Relaxed point defects in ZnGeP2 (P-42c)

Each is one defect in a periodic cell, named by the atoms that it adds and removes. Nearby atoms may have rearranged, and its site needn't be the most stable one. Unless it was free, the lattice is the bulk crystal's, which may come from another functional.

One Zn vacancy (Ge16P32Zn15, charge -2), loosely relaxed in r2SCAN:
63
Lattice="-10.8795 0 0 0 -10.8795 0 -5.4398 -5.4398 10.7458" pbc="T T T"
Ge -8.192 -8.195 0.026
Zn -10.874 -5.438 0.007
Zn -5.44 -5.438 0.003
Ge -2.69 -2.683 0.027
P -9.681 -9.571 1.187
P -1.204 -1.29 1.173
P -4.079 -9.522 1.334
P -6.782 -6.812 1.339
P -1.343 -6.802 1.344
P -9.529 -4.067 1.344
P -4.1 -4.064 1.343
P -6.801 -1.355 1.327
Zn -2.635 -10.93 2.598
Zn -8.242 -10.829 2.596
Ge -10.831 -8.173 2.648
Ge -10.93 -2.692 2.635
Ge -5.433 -8.172 2.676
Zn -8.153 -5.436 2.683
Zn -2.725 -5.443 2.68
Ge -5.447 -2.7 2.676
P -9.556 -12.238 4.006
P -4.073 -12.221 4.009
P -12.206 -9.513 4.015
P -6.806 -9.532 4.01
P -9.533 -6.794 4.043
P -4.108 -6.805 4.035
P -12.223 -4.079 4.034
P -6.771 -4.071 4.036
Zn -10.885 -10.884 5.362
Zn -5.441 -10.879 5.369
Ge -13.594 -8.168 5.364
Ge -8.152 -8.155 5.376
Zn -10.876 -5.431 5.38
Zn -5.437 -5.436 5.385
Ge -8.173 -2.713 5.358
Ge -2.73 -2.729 5.371
P -6.794 -12.254 6.727
P -12.253 -12.221 6.71
P -9.515 -9.548 6.706
P -4.094 -9.517 6.729
P -12.25 -6.783 6.709
P -6.801 -6.782 6.725
P -9.507 -4.093 6.719
P -4.077 -4.098 6.728
Zn -10.887 -8.169 8.05
Zn -5.491 -13.685 8.142
Zn -10.879 -13.594 8.061
Ge -13.614 -10.885 8.06
Ge -8.148 -10.88 8.058
Zn -5.398 -8.092 8.134
Ge -13.636 -5.477 8.096
Ge -8.119 -5.408 8.103
P -12.244 -14.979 9.401
P -14.967 -12.232 9.406
P -9.503 -12.221 9.411
P -12.259 -9.54 9.409
P -6.801 -9.534 9.413
P -9.521 -6.79 9.392
P -6.679 -15.163 9.577
P -15.079 -6.61 9.55
Ge -8.097 -13.648 10.71
Ge -13.661 -8.109 10.699
Zn -10.875 -5.442 10.74

One Zn vacancy (Ge16P32Zn15, charge +2), relaxed in r2SCAN:
63
Lattice="-10.8795 0 0 0 -10.8795 0 -5.4398 -5.4398 10.7458" pbc="T T T"
Zn -5.473 -10.828 0.012
Ge -8.294 -8.177 0.04
Ge -2.725 -8.124 0.002
Ge -8.191 -2.701 0.026
Ge -2.727 -2.701 0.001
P -4.08 -9.524 1.326
P -6.842 -6.823 1.311
P -1.344 -6.792 1.341
P -9.531 -4.079 1.344
P -4.118 -4.064 1.347
P -1.353 -1.326 1.379
P -6.779 -1.33 1.47
Ge -10.788 -8.234 2.498
P -8.215 -10.92 2.619
Ge -5.477 -8.193 2.608
Zn -2.718 -10.84 2.724
Zn -8.141 -5.433 2.7
Zn -2.728 -5.435 2.693
Ge -10.846 -2.694 2.655
Ge -5.392 -2.737 2.776
P -9.559 -6.842 3.949
P -9.422 -12.203 4.032
P -6.825 -9.672 3.984
P -12.166 -9.493 3.973
P -4.146 -6.843 4.009
P -12.183 -4.042 4.026
P -4.064 -12.227 4.067
P -6.768 -4.096 4.065
Zn -10.872 -10.832 5.343
Ge -8.232 -8.187 5.337
Ge -2.701 -8.152 5.329
Zn -10.875 -5.459 5.33
Ge -13.571 -13.592 5.39
Ge -8.097 -13.618 5.433
Zn -5.42 -10.918 5.414
Zn -5.429 -5.472 5.386
P -12.213 -12.202 6.706
P -9.541 -9.535 6.728
P -4.078 -9.497 6.691
P -12.24 -6.775 6.686
P -6.821 -6.821 6.687
P -9.541 -4.118 6.704
P -4.076 -4.098 6.697
P -6.797 -12.21 6.759
Ge -13.593 -10.838 8.049
Ge -13.576 -5.408 8.041
Zn -10.896 -13.587 8.072
Zn -5.393 -13.573 8.053
Ge -8.17 -10.856 8.079
Zn -10.887 -8.132 8.056
Zn -5.44 -8.137 8.07
Ge -8.17 -5.452 8.061
P -12.286 -14.955 9.436
P -6.801 -14.927 9.386
P -14.955 -12.18 9.392
P -9.543 -12.211 9.408
P -12.242 -9.495 9.432
P -6.802 -9.514 9.417
P -9.551 -6.764 9.436
P -14.929 -6.734 9.417
Zn -5.58 -5.538 10.623
Zn -10.903 -10.867 10.744
Zn -5.462 -10.875 10.734

One Zn vacancy (Ge16P32Zn15, charge +1, atomic moments summing to 0.6 μB), loosely relaxed in r2SCAN:
63
Lattice="-10.8795 0 0 0 -10.8795 0 -5.4398 -5.4398 10.7458" pbc="T T T"
Zn -5.442 -10.864 0.019
Zn -5.431 -5.433 0.022
Ge -2.746 -8.116 0.064
Zn -10.826 -5.434 0.055
P -9.635 -9.616 1.285
P -4.105 -9.506 1.349
P -6.817 -6.831 1.339
P -9.484 -4.023 1.3
P -6.777 -1.38 1.292
P -1.309 -1.255 1.344
P -1.336 -6.777 1.357
P -4.06 -4.045 1.356
Zn -8.136 -10.953 2.651
Zn -2.737 -10.812 2.717
Ge -10.934 -8.173 2.7
Ge -5.449 -8.157 2.69
Zn -8.172 -5.412 2.667
Zn -2.708 -5.419 2.709
Ge -10.792 -2.718 2.674
Ge -5.446 -2.691 2.666
P -4.079 -12.236 4.025
P -6.796 -9.536 4.013
P -9.54 -6.82 4.011
P -4.105 -6.794 4.029
P -6.767 -4.08 4.019
P -12.192 -4.042 4.017
P -9.515 -12.229 4.06
P -12.216 -9.525 4.071
Ge -13.583 -13.595 5.381
Zn -10.857 -10.879 5.396
Zn -5.427 -10.878 5.379
Ge -8.162 -8.176 5.356
Ge -13.585 -8.133 5.373
Zn -10.868 -5.429 5.377
Zn -5.404 -5.391 5.359
Ge -8.121 -2.722 5.372
P -6.768 -12.25 6.748
P -12.226 -12.223 6.719
P -9.49 -9.541 6.723
P -4.027 -9.532 6.73
P -12.241 -6.788 6.72
P -6.785 -6.754 6.678
P -9.468 -4.103 6.728
P -4.033 -4.122 6.722
Zn -5.629 -8.348 7.872
Zn -10.892 -13.632 8.045
Zn -10.886 -8.192 8.043
Zn -5.366 -13.635 8.061
Ge -13.544 -10.881 8.088
Ge -8.153 -10.9 8.066
Ge -13.702 -5.588 8.144
Ge -8.143 -5.484 8.075
P -12.265 -15.042 9.387
P -14.955 -12.213 9.412
P -9.532 -12.24 9.408
P -12.222 -9.536 9.431
P -9.534 -6.776 9.403
P -6.775 -14.99 9.502
P -6.783 -9.563 9.458
Ge -13.698 -7.978 10.53
Ge -13.591 -13.636 10.681
Ge -8.159 -8.127 10.714
P -5.436 -5.489 10.658
